Relaxed point defects in KFePO4 (P21/c)

Each is one defect in a periodic cell, named by the atoms that it adds and removes. Nearby atoms may have rearranged, and its site needn't be the most stable one. Unless it was free, the lattice is the bulk crystal's, which may come from another functional.

One O vacancy (Fe16K16O63P16), relaxed in r2SCAN+U:
111
Lattice="4.9338 0 -9.8702 9.632 -8.6833 -0.0103 0 -17.3667 0" pbc="T T T"
O 11.897 -15.056 -9.801
O 11.95 -23.699 -9.732
Fe 10.804 -10.03 -9.497
Fe 11.007 -18.747 -9.42
Fe 6.216 -9.905 -9.435
Fe 6.019 -18.503 -9.339
O 6.134 -14.424 -9.153
O 6.263 -5.728 -9.194
O 7.132 -16.761 -8.981
O 7.149 -8.098 -9.001
O 9.543 -6.394 -8.973
O 9.528 -15.097 -8.932
O 4.697 -16.498 -8.767
O 4.709 -7.697 -8.772
P 10.991 -15.507 -8.643
P 10.99 -6.806 -8.622
P 6.03 -15.758 -8.458
O 11.056 -8.339 -8.453
P 6.087 -7.047 -8.483
O 11.052 -17.036 -8.433
K 13.465 -13.052 -8.37
K 13.41 -21.671 -8.295
K 8.238 -12.856 -8.193
K 8.322 -4.124 -8.194
O 10.789 -11.317 -8.003
O 10.967 -19.983 -7.872
O 5.602 -10.559 -7.678
O 5.532 -1.816 -7.566
O 11.418 -23.524 -7.291
O 11.478 -14.84 -7.344
O 6.268 -6.961 -6.954
O 6.201 -15.679 -6.931
K 8.718 -17.173 -6.684
K 8.731 -8.435 -6.688
K 3.562 -8.667 -6.576
K 3.513 -17.385 -6.542
O 5.962 -12.697 -6.45
P 10.934 -11.399 -6.469
O 5.936 -4.009 -6.466
P 11.016 -20.06 -6.334
P 5.998 -19.845 -6.26
P 6.031 -11.158 -6.326
O 12.286 -12.1 -6.152
O 9.848 -12.427 -5.961
O 7.483 -10.745 -5.997
O 9.88 -21.064 -5.891
O 12.323 -20.803 -5.924
O 7.457 -19.441 -5.944
O 10.788 -10.078 -5.757
O 10.863 -18.725 -5.65
Fe 10.945 -14.166 -5.582
Fe 10.996 -22.811 -5.504
Fe 6.05 -5.694 -5.452
Fe 6.032 -14.399 -5.446
O 5.082 -10.642 -5.23
O 5.071 -19.389 -5.118
O 9.496 -15.407 -4.837
O 9.541 -6.72 -4.793
Fe 8.504 -11.731 -4.575
Fe 8.499 -20.42 -4.534
Fe 3.61 -3.268 -4.397
O 3.702 -7.338 -4.267
O 3.596 -16.042 -4.237
Fe 3.799 -11.895 -4.247
O 7.095 -15.4 -4.066
O 4.703 -13.763 -4.056
O 7.117 -6.696 -4.087
O 4.716 -5.016 -4.051
O 2.273 -5.276 -3.838
P 8.533 -14.952 -3.725
O 2.272 -13.929 -3.707
P 8.552 -6.272 -3.703
O 8.59 -22.105 -3.503
P 3.588 -14.729 -3.494
O 8.56 -13.418 -3.546
P 3.611 -6.02 -3.54
K 10.992 -17.336 -3.389
K 5.802 -8.917 -3.355
K 10.964 -8.777 -3.409
K 5.776 -17.614 -3.251
O 8.242 -10.498 -3.051
O 8.248 -19.176 -3.023
O 3.133 -2.604 -2.611
O 8.952 -24.296 -2.37
O 8.983 -15.587 -2.396
O 4.175 -11.327 -2.393
O 3.848 -14.865 -1.983
O 3.777 -6.12 -2.015
K 6.255 -21.973 -1.754
K 6.216 -13.284 -1.791
O 3.496 -9.063 -1.565
K 1.065 -4.399 -1.613
P 8.45 -19.077 -1.5
O 3.508 -17.789 -1.48
K 1.014 -13.11 -1.54
P 8.385 -10.406 -1.52
P 3.534 -19.32 -1.275
O 9.811 -18.376 -1.225
O 9.72 -9.671 -1.201
P 3.933 -10.499 -1.078
O 7.372 -18.047 -0.977
O 7.272 -9.401 -1.02
O 4.96 -19.761 -0.872
O 8.324 -20.395 -0.775
O 8.268 -11.73 -0.809
Fe 8.45 -16.288 -0.637
Fe 8.386 -7.646 -0.625
Fe 3.565 -16.094 -0.468
Fe 3.569 -7.388 -0.512
O 2.704 -11.143 -0.337
O 2.533 -2.396 -0.193
